Relaxed surfaces of ZnGaInS4 (I-4)

Miller indices refer to the conventional cell with roughly a = 5.4 Å, c = 10.7 Å. A slab's termination, or an adsorbate's site, needn't be the most stable one. Unless it was free, the lattice is the bulk crystal's, which may come from another functional.

A (101) slab (3 Ga, 3 In, 12 S and 3 Zn atoms), relaxed in r2SCAN+rVV10 with the first 7 atoms held:
21
Lattice="5.2935 0 0 -2.6468 6.0961 0 0 0 27.6817" pbc="T T F"
S -1.182 4.481 11.939
Ga 0 2.649 12.627
S 3.878 0.917 13.104
In 2.647 5.122 13.819
S 1.182 3.252 14.489
Zn 2.647 1.5 15.011
S -1.231 5.742 15.743
S 1.503 0.742 7.109
S 3.824 3.319 8.244
Ga -0.313 5.228 8.306
In 0.021 1.462 8.919
S 1.315 5.607 9.731
Zn 2.662 3.744 10.313
S 1.38 1.942 10.912
S 4.054 2.175 16.707
Ga -0.034 0.388 17.401
S 1.33 4.647 17.789
In 2.709 2.786 18.785
S 1.169 0.893 19.261
Zn -0.296 5.021 19.347
S -1.152 3.412 20.571

A (103) slab (4 Ga, 4 In, 16 S and 4 Zn atoms), relaxed in r2SCAN+rVV10 with the first 12 atoms held:
28
Lattice="5.2935 0 0 -2.6468 9.6543 0 0 0 25.4648" pbc="T T F"
Zn 2.647 0.947 10.46
S 1.182 2.729 10.872
In 2.647 4.686 11.213
S 1.231 6.683 11.526
Ga 2.647 8.424 11.966
S 4.111 0.703 12.273
S 4.062 4.274 13.192
Zn 0 6.247 13.471
S -1.465 8.029 13.883
In 2.647 0.332 14.224
S 1.231 2.329 14.537
Ga 2.647 4.071 14.977
S 1.661 7.182 6.967
S 1.25 3.378 7.051
Zn 2.352 5.19 7.718
In 2.405 8.852 8.385
S 3.863 1.326 8.52
Ga 0.051 3.109 8.847
S -1.186 5.049 9.275
S -1.225 8.606 10.203
S 1.51 6.062 15.289
S 1.374 9.579 16.247
Zn 0.049 1.942 16.562
S 3.81 3.745 16.938
In -0.251 5.852 16.941
Ga -0.341 9.526 17.71
S -1.025 7.532 18.411
S 1.239 1.576 18.461

A (102) slab (6 Ga, 6 In, 24 S and 6 Zn atoms), relaxed in r2SCAN+rVV10 with the first 14 atoms held:
42
Lattice="5.2935 0 0 0 15.255 0 0 0 24.0714" pbc="T T F"
S 4.111 2.236 10.988
S 3.878 13.741 10.981
Ga 0 0.28 11.069
Zn 0 7.908 11.069
S 3.829 9.736 11.121
In 0 11.721 11.069
S 4.062 5.917 11.185
S 1.231 4.277 12.887
S 1.465 8.027 12.893
S 1.182 0.271 13.026
In 2.647 2.257 12.974
Ga 2.647 6.071 12.974
Zn 2.647 13.698 12.974
S 1.416 11.708 13.09
S 4.253 13.325 6.402
S 4.093 5.802 7.104
S 3.915 2.087 7.185
S 3.837 9.667 7.219
In 5.051 15.152 7.546
Zn 5.001 11.516 7.55
Ga 4.991 3.978 7.81
In 2.715 6.132 9.106
S 1.176 8.006 9.051
Ga 2.683 9.769 9.074
S 1.446 11.762 9.079
Zn 2.625 2.085 9.184
S 1.443 0.092 9.296
S 1.324 3.974 9.288
S 3.953 10.009 14.702
S 4.153 13.848 14.779
S 3.803 6.021 14.944
Ga 5.253 11.817 14.852
S 4.015 2.161 15.02
Zn 0.022 4.25 14.951
In 0.113 7.906 15.007
Zn 2.368 9.896 16.299
In 2.377 13.98 16.43
Ga 2.307 2.445 16.475
S 1.179 11.885 16.818
S 1.2 4.219 16.891
S 1.33 8.138 17.053
S 1.656 0.629 17.6
